Relaxed structures from a DFT study of interstitial O inside the layer in free-standing monolayer 2H-MoS2

They can include metastable forms and reference structures, such as a clean host or a free molecule. Learned potentials proposed many of the starting structures, and made any amorphous part.

A slab (Mo36OS72, charge +2), relaxed in r2SCAN+rVV10:
109
Lattice="19.0338 0 0 -9.5169 16.4837 0 0 0 19" pbc="T T F"
S -0.538 1.916 7.635
S 16.392 1.913 7.636
S 3.1 1.836 8.098
S 6.337 1.821 8.057
S 9.524 1.821 8.057
S 12.762 1.836 8.097
S 1.544 4.603 8.139
S 4.748 4.593 8.069
S 7.931 4.582 8.056
S 11.113 4.594 8.068
S 14.316 4.604 8.138
S 6.339 7.334 8.092
S 9.522 7.334 8.093
S 3.154 7.35 8.119
S 12.707 7.351 8.119
S 4.747 10.064 8.129
S 7.931 10.06 8.129
S 11.114 10.064 8.129
S -6.348 12.806 8.139
S -3.177 12.817 8.134
S 0.004 12.817 8.134
S 3.175 12.806 8.138
S 6.333 12.766 8.149
S 9.528 12.767 8.15
S -7.955 15.54 8.112
S 4.782 15.539 8.111
S -4.793 15.569 8.112
S -1.587 15.558 8.095
S 1.62 15.569 8.111
S -1.587 4.714 8.186
S -3.168 7.343 8.184
S -0.006 7.343 8.183
S -4.75 10.077 8.152
S -1.587 10.074 8.166
S 1.577 10.077 8.151
S 7.93 15.379 8.183
Mo 6.337 0.01 9.637
Mo 9.525 0.01 9.637
Mo 4.753 2.75 9.61
Mo 7.931 2.748 9.607
Mo 11.109 2.75 9.609
Mo 6.346 5.488 9.625
Mo 9.515 5.488 9.625
Mo 3.122 0.009 9.669
Mo 12.739 0.009 9.668
Mo 1.603 2.796 9.691
Mo 14.26 2.797 9.689
Mo -1.588 2.922 9.744
Mo 3.177 5.507 9.651
Mo 12.684 5.507 9.651
Mo 4.758 8.229 9.672
Mo 7.93 8.22 9.662
Mo 11.103 8.229 9.673
Mo -4.765 8.252 9.714
Mo -1.587 8.261 9.743
Mo 1.592 8.252 9.713
Mo 6.333 10.946 9.698
Mo 9.528 10.946 9.698
Mo -3.174 11.001 9.711
Mo 0.001 11 9.711
Mo 3.172 10.98 9.7
Mo 12.689 10.981 9.701
Mo 7.93 13.614 9.729
Mo -4.766 13.742 9.682
Mo -1.586 13.748 9.677
Mo 1.593 13.742 9.682
Mo 4.754 13.722 9.701
Mo 11.107 13.723 9.701
Mo -9.46 16.402 9.717
Mo 6.288 16.401 9.717
O 17.447 0.954 9.771
Mo -3.173 5.513 9.751
Mo -0.001 5.513 9.751
S 6.345 1.849 11.173
S 9.517 1.849 11.172
S 3.191 1.873 11.208
S 12.671 1.873 11.206
S 4.775 4.567 11.182
S 7.931 4.565 11.175
S 11.086 4.567 11.182
S 3.193 7.312 11.24
S 6.349 7.292 11.211
S 9.511 7.292 11.211
S 12.668 7.312 11.241
S 7.93 10.024 11.245
S -3.173 12.85 11.248
S 0 12.85 11.247
S -4.768 15.598 11.21
S -1.586 15.6 11.204
S 1.595 15.598 11.209
S 0.132 1.912 11.259
S 15.728 1.912 11.26
S 1.653 4.584 11.257
S 14.208 4.584 11.256
S -3.19 7.358 11.298
S 0.017 7.357 11.297
S 4.751 10.038 11.252
S 11.11 10.038 11.253
S -4.764 10.085 11.269
S -1.586 10.105 11.283
S 1.591 10.084 11.268
S -6.334 12.816 11.253
S 3.161 12.816 11.252
S 6.316 12.754 11.272
S 9.545 12.754 11.272
S 7.931 15.392 11.331
S -7.924 15.543 11.286
S 4.751 15.543 11.286
S -1.587 4.625 11.365

A slab (Mo36OS72, charge +2, net moment 2 μB), relaxed in r2SCAN+rVV10:
109
Lattice="19.0338 0 0 -9.5169 16.4837 0 0 0 19" pbc="T T F"
S 3.207 1.832 7.943
S 6.355 1.831 7.944
S 9.507 1.831 7.944
S 12.655 1.832 7.943
S 0.113 1.896 7.927
S 15.749 1.896 7.927
S -1.586 4.631 7.912
S 1.604 4.608 7.943
S 4.767 4.583 7.947
S 7.931 4.581 7.946
S 11.094 4.583 7.948
S 14.257 4.608 7.943
S -3.176 7.338 7.947
S 0.004 7.338 7.947
S 3.178 7.334 7.944
S 6.346 7.324 7.946
S 9.515 7.324 7.946
S 12.684 7.334 7.944
S -4.757 10.073 7.946
S -1.586 10.076 7.947
S 1.585 10.073 7.946
S 4.754 10.064 7.944
S 7.931 10.062 7.947
S 11.108 10.063 7.944
S -6.335 12.81 7.947
S -3.17 12.818 7.947
S -0.003 12.818 7.947
S 3.163 12.81 7.947
S 6.328 12.789 7.943
S 9.533 12.789 7.943
S 7.931 15.437 7.927
S -7.885 15.541 7.911
S 4.713 15.541 7.912
S -4.745 15.564 7.947
S -1.586 15.566 7.946
S 1.573 15.564 7.947
Mo 6.352 0.002 9.501
Mo 9.509 0.002 9.502
O 17.448 0.915 9.496
Mo 4.78 2.748 9.501
Mo 7.931 2.75 9.502
Mo 11.082 2.748 9.501
Mo 1.658 2.788 9.5
Mo 14.203 2.788 9.501
Mo -1.586 2.881 9.499
Mo -3.169 5.509 9.501
Mo -0.003 5.509 9.501
Mo 3.184 5.512 9.501
Mo 6.349 5.496 9.502
Mo 9.513 5.496 9.502
Mo 12.677 5.512 9.501
Mo -1.586 8.249 9.502
Mo 1.592 8.246 9.502
Mo 4.761 8.24 9.502
Mo 7.93 8.236 9.501
Mo 11.1 8.239 9.502
Mo 14.269 8.246 9.502
Mo -3.172 10.989 9.502
Mo -0.001 10.989 9.502
Mo 3.171 10.981 9.501
Mo 6.335 10.969 9.501
Mo 9.526 10.969 9.501
Mo 12.69 10.98 9.501
Mo -7.916 13.731 9.5
Mo -4.752 13.732 9.501
Mo -1.586 13.735 9.502
Mo 1.58 13.732 9.501
Mo 4.743 13.731 9.501
Mo 7.931 13.652 9.5
Mo -9.4 16.415 9.499
Mo 6.229 16.416 9.499
Mo -6.333 16.472 9.5
Mo 3.161 16.472 9.501
S 3.206 1.832 11.058
S 6.355 1.831 11.059
S 9.507 1.831 11.059
S 12.655 1.832 11.059
S 0.111 1.894 11.072
S 15.751 1.894 11.072
S -1.586 4.63 11.089
S 1.604 4.607 11.059
S 4.767 4.583 11.055
S 7.931 4.58 11.057
S 11.094 4.583 11.055
S 14.257 4.607 11.059
S -3.176 7.338 11.056
S 0.004 7.338 11.055
S 3.178 7.334 11.059
S 6.347 7.324 11.057
S 9.515 7.324 11.057
S 12.684 7.334 11.059
S -4.758 10.073 11.057
S -1.586 10.076 11.057
S 1.585 10.073 11.057
S 4.754 10.064 11.059
S 7.931 10.063 11.055
S 11.107 10.064 11.059
S -6.336 12.81 11.055
S -3.17 12.819 11.057
S -0.003 12.819 11.057
S 3.164 12.81 11.055
S 6.328 12.79 11.058
S 9.533 12.79 11.058
S 7.931 15.439 11.072
S -7.886 15.541 11.088
S 4.714 15.542 11.088
S -4.746 15.565 11.055
S -1.586 15.566 11.057
S 1.573 15.564 11.055

A slab (Mo36OS72), relaxed in r2SCAN+rVV10:
109
Lattice="19.0338 0 0 -9.5169 16.4837 0 0 0 19" pbc="T T F"
S 3.21 1.831 7.946
S 6.357 1.828 7.942
S 9.506 1.828 7.943
S 12.652 1.831 7.947
S 0.134 1.908 7.903
S 15.728 1.908 7.904
S -1.586 4.617 7.92
S 1.605 4.611 7.946
S 4.768 4.583 7.946
S 7.931 4.579 7.945
S 11.095 4.583 7.947
S 14.257 4.61 7.947
S -3.173 7.339 7.946
S 0.002 7.339 7.945
S 3.175 7.337 7.942
S 6.346 7.325 7.945
S 9.516 7.325 7.945
S 12.687 7.337 7.942
S -4.754 10.075 7.944
S -1.586 10.077 7.944
S 1.583 10.075 7.944
S 4.75 10.064 7.942
S 7.931 10.062 7.946
S 11.112 10.064 7.942
S -6.333 12.812 7.945
S -3.168 12.818 7.943
S -0.003 12.818 7.944
S 3.162 12.812 7.945
S 6.326 12.787 7.946
S 9.536 12.787 7.946
S 7.931 15.413 7.903
S -7.897 15.548 7.919
S 4.725 15.548 7.92
S -4.746 15.562 7.945
S -1.586 15.563 7.944
S 1.574 15.562 7.945
O 17.448 0.915 9.498
Mo 4.783 2.747 9.501
Mo 7.931 2.747 9.502
Mo 11.079 2.747 9.502
Mo -1.586 2.85 9.5
Mo 1.655 2.786 9.501
Mo 14.207 2.786 9.502
Mo -3.167 5.511 9.502
Mo -0.005 5.511 9.502
Mo 3.185 5.515 9.502
Mo 6.349 5.496 9.502
Mo 9.513 5.496 9.502
Mo 12.677 5.515 9.502
Mo -4.761 8.249 9.502
Mo 1.589 8.249 9.502
Mo 4.759 8.241 9.502
Mo 7.931 8.236 9.502
Mo 11.103 8.241 9.502
Mo -1.586 8.251 9.502
Mo -6.339 10.983 9.501
Mo -3.17 10.99 9.502
Mo -0.002 10.99 9.502
Mo 3.167 10.983 9.502
Mo 6.333 10.967 9.501
Mo 9.529 10.967 9.501
Mo -7.913 13.732 9.501
Mo -4.749 13.731 9.501
Mo -1.586 13.733 9.502
Mo 1.578 13.731 9.502
Mo 4.741 13.732 9.501
Mo 7.931 13.657 9.501
Mo -9.427 16.431 9.5
Mo 6.256 16.432 9.5
Mo -6.332 16.47 9.501
Mo -3.164 16.482 9.501
Mo -0.007 16.482 9.502
Mo 3.161 16.47 9.502
S 3.21 1.831 11.056
S 6.356 1.828 11.061
S 9.506 1.828 11.061
S 12.652 1.831 11.057
S 0.133 1.907 11.097
S 15.73 1.907 11.097
S -1.586 4.616 11.082
S 1.605 4.61 11.056
S 4.767 4.583 11.057
S 7.931 4.579 11.059
S 11.094 4.583 11.058
S 14.257 4.61 11.057
S -3.173 7.338 11.058
S 0.002 7.338 11.058
S 3.176 7.337 11.061
S 6.346 7.325 11.058
S 9.516 7.325 11.058
S 12.687 7.337 11.061
S -4.754 10.075 11.059
S -1.586 10.077 11.06
S 1.583 10.075 11.06
S 4.75 10.065 11.061
S 7.931 10.063 11.057
S 11.112 10.065 11.061
S -6.334 12.812 11.057
S -3.168 12.818 11.06
S -0.003 12.818 11.06
S 3.162 12.812 11.058
S 6.327 12.788 11.056
S 9.536 12.788 11.056
S 7.932 15.414 11.097
S -7.898 15.548 11.081
S 4.726 15.548 11.082
S -4.746 15.562 11.057
S -1.586 15.563 11.06
S 1.575 15.562 11.058

A slab (Mo36OS72, charge +1, net moment 1 μB), relaxed in r2SCAN+rVV10:
109
Lattice="19.0338 0 0 -9.5169 16.4837 0 0 0 19" pbc="T T F"
S 3.21 1.832 7.941
S 6.357 1.831 7.94
S 9.506 1.831 7.942
S 12.653 1.832 7.944
S 0.115 1.897 7.928
S 15.747 1.897 7.929
S -1.586 4.634 7.913
S 1.606 4.61 7.942
S 4.769 4.584 7.944
S 7.932 4.581 7.943
S 11.094 4.584 7.946
S 14.256 4.61 7.944
S -3.176 7.341 7.946
S 0.004 7.341 7.945
S 3.178 7.336 7.941
S 6.347 7.324 7.942
S 9.516 7.324 7.943
S 12.684 7.335 7.942
S -4.755 10.074 7.943
S -1.585 10.077 7.943
S 1.584 10.074 7.943
S 4.753 10.063 7.941
S 7.931 10.061 7.945
S 11.11 10.062 7.941
S -6.332 12.808 7.944
S -3.167 12.818 7.942
S -0.003 12.818 7.943
S 3.161 12.809 7.945
S 6.327 12.787 7.942
S 9.535 12.787 7.941
S 7.931 15.435 7.928
S -7.882 15.54 7.911
S 4.711 15.54 7.913
S -4.742 15.563 7.944
S -1.585 15.565 7.943
S 1.571 15.563 7.946
Mo 6.354 0.001 9.501
Mo 9.509 0.001 9.502
O 17.449 0.915 9.496
Mo 4.782 2.748 9.5
Mo 7.931 2.749 9.501
Mo 11.08 2.748 9.502
Mo 1.661 2.789 9.5
Mo 14.202 2.789 9.502
Mo -1.585 2.882 9.5
Mo -3.169 5.511 9.502
Mo -0.002 5.512 9.501
Mo 3.186 5.513 9.5
Mo 6.35 5.497 9.5
Mo 9.512 5.497 9.501
Mo 12.677 5.513 9.503
Mo -4.764 8.248 9.502
Mo 1.592 8.248 9.501
Mo 4.761 8.24 9.501
Mo 7.931 8.235 9.501
Mo 11.101 8.24 9.501
Mo -1.586 8.251 9.502
Mo -6.341 10.98 9.501
Mo -3.17 10.989 9.501
Mo -0.001 10.989 9.502
Mo 3.17 10.98 9.501
Mo 6.335 10.968 9.501
Mo 9.528 10.968 9.5
Mo -7.913 13.73 9.5
Mo -4.749 13.731 9.5
Mo -1.586 13.734 9.501
Mo 1.578 13.731 9.502
Mo 4.742 13.73 9.501
Mo 7.931 13.65 9.5
Mo -9.399 16.415 9.499
Mo 6.228 16.415 9.5
Mo -6.33 16.472 9.499
Mo 3.159 16.472 9.502
S 3.21 1.832 11.058
S 6.356 1.831 11.061
S 9.505 1.831 11.062
S 12.653 1.832 11.061
S 0.113 1.895 11.072
S 15.751 1.895 11.073
S -1.585 4.632 11.089
S 1.607 4.609 11.059
S 4.769 4.584 11.056
S 7.931 4.581 11.059
S 11.093 4.584 11.058
S 14.257 4.609 11.061
S -3.176 7.341 11.058
S 0.005 7.341 11.058
S 3.179 7.335 11.061
S 6.347 7.324 11.059
S 9.515 7.324 11.059
S 12.684 7.336 11.062
S -4.756 10.075 11.06
S -1.586 10.077 11.06
S 1.584 10.074 11.06
S 4.753 10.063 11.061
S 7.931 10.061 11.056
S 11.109 10.063 11.061
S -6.333 12.809 11.056
S -3.168 12.818 11.06
S -0.003 12.818 11.06
S 3.162 12.809 11.058
S 6.328 12.788 11.059
S 9.535 12.788 11.058
S 7.932 15.438 11.072
S -7.883 15.54 11.087
S 4.713 15.54 11.089
S -4.743 15.563 11.056
S -1.586 15.565 11.06
S 1.571 15.563 11.058

A slab (Mo36OS72, charge +1, net moment 1 μB), relaxed in HSE06:
109
Lattice="18.902 0 0 -9.451 16.3696 0 0 0 19" pbc="T T F"
S 0.114 1.884 7.939
S 15.639 1.884 7.939
S -1.574 4.609 7.918
S 7.877 15.329 7.939
S -7.821 15.428 7.918
S 4.672 15.428 7.919
S 3.189 1.82 7.952
S 6.314 1.818 7.953
S 9.44 1.818 7.953
S 12.564 1.82 7.953
S 7.877 4.549 7.956
S 1.596 4.579 7.952
S 4.737 4.553 7.957
S 11.016 4.553 7.958
S 14.157 4.578 7.952
S -3.154 7.293 7.955
S 0.006 7.293 7.955
S 3.157 7.286 7.953
S 6.304 7.274 7.956
S 9.449 7.274 7.956
S 12.596 7.286 7.953
S -4.722 10.005 7.954
S -1.574 10.009 7.954
S 1.574 10.005 7.955
S 4.72 9.993 7.954
S 7.876 9.991 7.959
S 11.033 9.993 7.953
S -6.286 12.719 7.955
S -3.144 12.729 7.954
S -0.003 12.729 7.955
S 3.138 12.719 7.957
S 6.284 12.698 7.954
S 9.469 12.698 7.953
S -4.707 15.455 7.955
S -1.574 15.457 7.955
S 1.558 15.455 7.957
Mo 6.311 0.001 9.505
Mo 9.443 0.001 9.506
O 17.328 0.909 9.486
Mo 4.749 2.728 9.504
Mo 7.877 2.73 9.506
Mo 11.004 2.729 9.505
Mo 1.649 2.77 9.501
Mo 14.104 2.77 9.502
Mo -1.575 2.867 9.496
Mo -3.145 5.475 9.501
Mo -0.003 5.475 9.501
Mo 3.163 5.476 9.504
Mo 6.306 5.459 9.506
Mo 9.447 5.459 9.506
Mo 12.59 5.476 9.505
Mo -4.73 8.192 9.505
Mo -1.574 8.196 9.504
Mo 1.582 8.192 9.505
Mo 4.728 8.183 9.506
Mo 7.877 8.179 9.507
Mo 11.025 8.184 9.506
Mo -6.296 10.904 9.505
Mo -3.148 10.914 9.505
Mo -0.001 10.914 9.506
Mo 3.148 10.904 9.506
Mo 6.29 10.893 9.506
Mo 9.463 10.893 9.505
Mo -7.856 13.635 9.502
Mo -4.715 13.635 9.504
Mo -1.574 13.639 9.506
Mo 1.566 13.635 9.505
Mo 4.708 13.635 9.503
Mo 7.877 13.557 9.502
Mo -9.329 16.299 9.496
Mo 6.181 16.3 9.497
Mo -6.285 16.356 9.501
Mo 3.137 16.356 9.503
S 3.186 1.819 11.052
S 6.312 1.818 11.057
S 9.44 1.818 11.058
S 12.567 1.819 11.054
S 0.107 1.88 11.057
S 15.647 1.88 11.058
S 7.876 4.549 11.056
S -1.574 4.603 11.081
S 1.594 4.577 11.052
S 4.735 4.552 11.052
S 11.018 4.552 11.053
S 14.16 4.577 11.053
S -3.153 7.29 11.052
S 0.005 7.29 11.052
S 3.156 7.285 11.057
S 6.303 7.274 11.056
S 9.45 7.274 11.056
S 12.597 7.285 11.057
S -4.722 10.005 11.056
S -1.574 10.007 11.056
S 1.573 10.004 11.056
S 4.72 9.994 11.058
S 7.877 9.993 11.053
S 11.033 9.994 11.057
S -6.288 12.721 11.052
S -3.146 12.729 11.056
S -0.003 12.729 11.057
S 3.14 12.721 11.053
S 6.285 12.702 11.054
S 9.469 12.701 11.053
S 7.877 15.338 11.058
S -7.825 15.432 11.081
S 4.678 15.432 11.082
S -4.71 15.456 11.052
S -1.575 15.457 11.056
S 1.561 15.456 11.053

A slab (Mo36OS72), relaxed in HSE06:
109
Lattice="18.902 0 0 -9.451 16.3696 0 0 0 19" pbc="T T F"
S 6.313 1.815 7.949
S 9.44 1.815 7.949
S 0.131 1.893 7.918
S 15.622 1.894 7.917
S -1.574 4.588 7.926
S 3.154 7.286 7.949
S 12.599 7.287 7.949
S 4.718 9.995 7.949
S 11.036 9.995 7.949
S 7.877 15.309 7.917
S -7.839 15.439 7.927
S 4.69 15.439 7.926
S 3.188 1.819 7.954
S 12.565 1.818 7.953
S 7.877 4.548 7.952
S 1.595 4.578 7.953
S 4.735 4.551 7.954
S 11.019 4.552 7.954
S 14.159 4.579 7.953
S -3.151 7.289 7.952
S 0.003 7.289 7.952
S 6.303 7.274 7.952
S 9.451 7.274 7.952
S -4.721 10.006 7.951
S -1.574 10.008 7.95
S 1.572 10.005 7.951
S 7.877 9.994 7.954
S -6.288 12.723 7.952
S -3.145 12.729 7.95
S -0.003 12.729 7.95
S 3.14 12.723 7.952
S 6.284 12.7 7.953
S 9.47 12.7 7.954
S -4.712 15.454 7.953
S -1.574 15.455 7.951
S 1.563 15.454 7.952
O 17.327 0.909 9.499
Mo 4.751 2.727 9.501
Mo 7.877 2.728 9.501
Mo 11.003 2.727 9.5
Mo -1.575 2.834 9.5
Mo 1.645 2.768 9.501
Mo 14.108 2.768 9.5
Mo -3.143 5.474 9.5
Mo -0.005 5.474 9.5
Mo 3.163 5.477 9.501
Mo 6.306 5.458 9.501
Mo 9.448 5.458 9.501
Mo 12.591 5.478 9.5
Mo -4.727 8.192 9.5
Mo -1.574 8.195 9.5
Mo 1.579 8.192 9.5
Mo 4.726 8.185 9.501
Mo 7.877 8.18 9.501
Mo 11.027 8.185 9.501
Mo -6.294 10.907 9.501
Mo -3.147 10.914 9.5
Mo -0.001 10.914 9.5
Mo 3.146 10.906 9.5
Mo 6.289 10.892 9.5
Mo 9.465 10.892 9.501
Mo -7.856 13.637 9.501
Mo -4.715 13.635 9.501
Mo -1.574 13.638 9.5
Mo 1.567 13.635 9.5
Mo 4.708 13.637 9.5
Mo 7.877 13.561 9.501
Mo -9.358 16.316 9.5
Mo 6.209 16.316 9.5
Mo -6.287 16.355 9.501
Mo -3.142 16.368 9.501
Mo -0.007 16.368 9.5
Mo 3.139 16.355 9.5
S 3.188 1.819 11.048
S 12.566 1.818 11.047
S 7.877 4.548 11.049
S 1.594 4.578 11.047
S 4.735 4.551 11.048
S 11.019 4.551 11.047
S 14.159 4.578 11.047
S -3.151 7.289 11.048
S 0.002 7.289 11.048
S 6.303 7.274 11.049
S 9.451 7.274 11.049
S 7.877 9.994 11.047
S -6.288 12.723 11.049
S 3.14 12.723 11.048
S 6.283 12.7 11.047
S 9.47 12.7 11.048
S -4.712 15.454 11.049
S 1.563 15.454 11.048
S 6.313 1.815 11.052
S 9.441 1.815 11.052
S 0.13 1.893 11.083
S 15.622 1.893 11.083
S -1.574 4.588 11.074
S 3.154 7.287 11.052
S 12.6 7.286 11.052
S -4.72 10.005 11.05
S -1.574 10.008 11.051
S 1.572 10.005 11.05
S 4.718 9.995 11.052
S 11.036 9.995 11.052
S -3.145 12.729 11.051
S -0.003 12.729 11.051
S 7.876 15.31 11.083
S -7.839 15.439 11.075
S 4.69 15.439 11.074
S -1.574 15.455 11.05

A slab (Mo36OS72, charge +2), relaxed in HSE06:
109
Lattice="18.902 0 0 -9.451 16.3696 0 0 0 19" pbc="T T F"
S 0.157 1.909 7.914
S 15.595 1.908 7.914
S -1.575 4.608 7.918
S 7.877 15.279 7.914
S -7.822 15.429 7.918
S 4.673 15.428 7.918
S 3.206 1.82 7.97
S 6.311 1.818 7.979
S 9.437 1.821 7.977
S 12.557 1.817 7.962
S 7.879 4.546 7.987
S 1.597 4.585 7.963
S 4.741 4.557 7.984
S 11.01 4.555 7.983
S 14.147 4.593 7.969
S -3.161 7.296 7.973
S 0.005 7.302 7.97
S 3.161 7.285 7.978
S 6.299 7.273 7.987
S 9.45 7.278 7.987
S 12.597 7.284 7.978
S -4.721 10.01 7.976
S -1.573 10.007 7.974
S 1.568 10.003 7.976
S 4.72 9.994 7.979
S 7.877 9.984 7.984
S 11.03 9.989 7.977
S -6.279 12.714 7.97
S -3.148 12.727 7.975
S -0.004 12.731 7.974
S 3.138 12.711 7.973
S 6.275 12.682 7.969
S 9.474 12.693 7.963
S 1.55 15.45 7.97
S -4.701 15.458 7.974
S -1.571 15.453 7.976
O 17.327 0.909 9.391
Mo 9.443 0.006 9.526
Mo 4.751 2.735 9.531
Mo 7.87 2.724 9.535
Mo 11.01 2.723 9.527
Mo -1.582 2.841 9.471
Mo 1.655 2.765 9.507
Mo 14.104 2.778 9.507
Mo -3.136 5.471 9.512
Mo -0.006 5.481 9.506
Mo 3.155 5.472 9.528
Mo 6.313 5.455 9.537
Mo 9.446 5.467 9.537
Mo 12.583 5.474 9.53
Mo -4.73 8.202 9.528
Mo -1.583 8.191 9.522
Mo 1.585 8.188 9.526
Mo 4.725 8.191 9.535
Mo 7.869 8.174 9.537
Mo 11.033 8.181 9.535
Mo -3.141 10.911 9.527
Mo -0.003 10.921 9.527
Mo 3.138 10.899 9.529
Mo 6.295 10.887 9.53
Mo 9.463 10.901 9.527
Mo 12.6 10.902 9.526
Mo -7.851 13.634 9.507
Mo -4.715 13.644 9.522
Mo -1.581 13.634 9.527
Mo 1.574 13.63 9.522
Mo 4.706 13.645 9.513
Mo 7.869 13.553 9.507
Mo -9.349 16.318 9.472
Mo 6.206 16.306 9.471
Mo -6.294 16.35 9.513
Mo -3.132 16.364 9.529
Mo 3.132 16.351 9.506
S 3.176 1.81 11.067
S 6.307 1.811 11.084
S 9.447 1.817 11.082
S 12.579 1.811 11.061
S 0.101 1.88 11.061
S 15.648 1.874 11.06
S 7.879 4.543 11.086
S 11.017 4.548 11.079
S -1.57 4.572 11.074
S 1.581 4.57 11.061
S 4.732 4.555 11.079
S 14.171 4.572 11.066
S -3.154 7.282 11.07
S 0 7.284 11.067
S 3.152 7.279 11.082
S 6.296 7.274 11.086
S 9.453 7.279 11.086
S 12.605 7.284 11.083
S -4.72 10.011 11.079
S -1.573 10.003 11.077
S 1.566 10.004 11.08
S 4.717 10.001 11.084
S 7.88 9.994 11.079
S 11.03 10 11.082
S -6.292 12.726 11.067
S -3.151 12.729 11.077
S -0.001 12.733 11.077
S 3.146 12.724 11.07
S 6.281 12.713 11.067
S 9.469 12.715 11.061
S 7.879 15.342 11.061
S -7.856 15.443 11.075
S -4.717 15.459 11.071
S -1.57 15.451 11.08
S 1.567 15.455 11.067
S 4.702 15.451 11.074

A slab (Mo36OS72, charge -1, net moment 1 μB), relaxed in r2SCAN+rVV10:
109
Lattice="19.0338 0 0 -9.5169 16.4837 0 0 0 19" pbc="T T F"
S 3.206 1.828 7.946
S 6.354 1.826 7.942
S 9.506 1.826 7.942
S 12.655 1.828 7.945
S 0.121 1.901 7.905
S 15.74 1.901 7.905
S -1.587 4.63 7.92
S 1.601 4.609 7.945
S 4.765 4.582 7.946
S 7.93 4.578 7.945
S 11.096 4.582 7.946
S 14.26 4.609 7.945
S -3.174 7.346 7.943
S 0.001 7.345 7.943
S 3.173 7.336 7.942
S 6.345 7.325 7.945
S 9.516 7.325 7.945
S 12.688 7.336 7.942
S -4.753 10.076 7.942
S -1.586 10.081 7.941
S 1.581 10.076 7.942
S 4.749 10.066 7.942
S 7.93 10.065 7.946
S 11.112 10.066 7.942
S -6.328 12.809 7.943
S -3.166 12.816 7.941
S -0.006 12.816 7.941
S 3.156 12.809 7.943
S 6.325 12.791 7.945
S 9.536 12.791 7.945
S 7.931 15.427 7.905
S -7.886 15.54 7.92
S 4.714 15.541 7.92
S -4.741 15.558 7.943
S -1.586 15.561 7.942
S 1.569 15.558 7.943
O 17.447 0.915 9.499
Mo 4.78 2.745 9.501
Mo 7.93 2.745 9.501
Mo 11.08 2.745 9.5
Mo 1.65 2.784 9.5
Mo 14.211 2.784 9.5
Mo -1.587 2.867 9.5
Mo -3.165 5.522 9.5
Mo -0.009 5.522 9.5
Mo 3.182 5.514 9.501
Mo 6.347 5.495 9.501
Mo 9.513 5.495 9.501
Mo 12.679 5.514 9.5
Mo 4.757 8.242 9.501
Mo 7.93 8.237 9.501
Mo 11.104 8.242 9.501
Mo -4.76 8.252 9.5
Mo -1.586 8.259 9.5
Mo 1.587 8.252 9.5
Mo -6.336 10.982 9.501
Mo -3.169 10.991 9.5
Mo -0.004 10.991 9.5
Mo 3.163 10.982 9.5
Mo 6.332 10.969 9.501
Mo 9.529 10.969 9.501
Mo -7.903 13.728 9.5
Mo -4.743 13.727 9.5
Mo -1.586 13.731 9.5
Mo 1.571 13.727 9.5
Mo 4.731 13.729 9.5
Mo 7.931 13.661 9.5
Mo -9.413 16.422 9.5
Mo 6.24 16.423 9.5
Mo -6.325 16.461 9.5
Mo -3.163 16.478 9.5
Mo -0.01 16.478 9.5
Mo 3.152 16.462 9.5
S 3.206 1.828 11.055
S 6.354 1.826 11.059
S 9.507 1.826 11.059
S 12.655 1.828 11.055
S 0.12 1.9 11.095
S 15.741 1.901 11.095
S -1.587 4.63 11.08
S 1.6 4.609 11.055
S 4.765 4.582 11.055
S 7.93 4.578 11.056
S 11.096 4.582 11.055
S 14.26 4.609 11.055
S -3.174 7.345 11.058
S 0.001 7.345 11.058
S 3.173 7.336 11.059
S 6.345 7.325 11.057
S 9.516 7.325 11.056
S 12.688 7.336 11.059
S -4.753 10.076 11.059
S -1.586 10.08 11.06
S 1.581 10.076 11.059
S 4.749 10.066 11.059
S 7.93 10.065 11.055
S 11.112 10.066 11.059
S -6.328 12.809 11.058
S -3.166 12.816 11.06
S -0.006 12.816 11.06
S 3.156 12.809 11.058
S 6.325 12.791 11.055
S 9.536 12.791 11.055
S 7.931 15.428 11.095
S -7.887 15.541 11.08
S 4.714 15.541 11.08
S -4.741 15.558 11.058
S -1.586 15.561 11.059
S 1.569 15.558 11.058
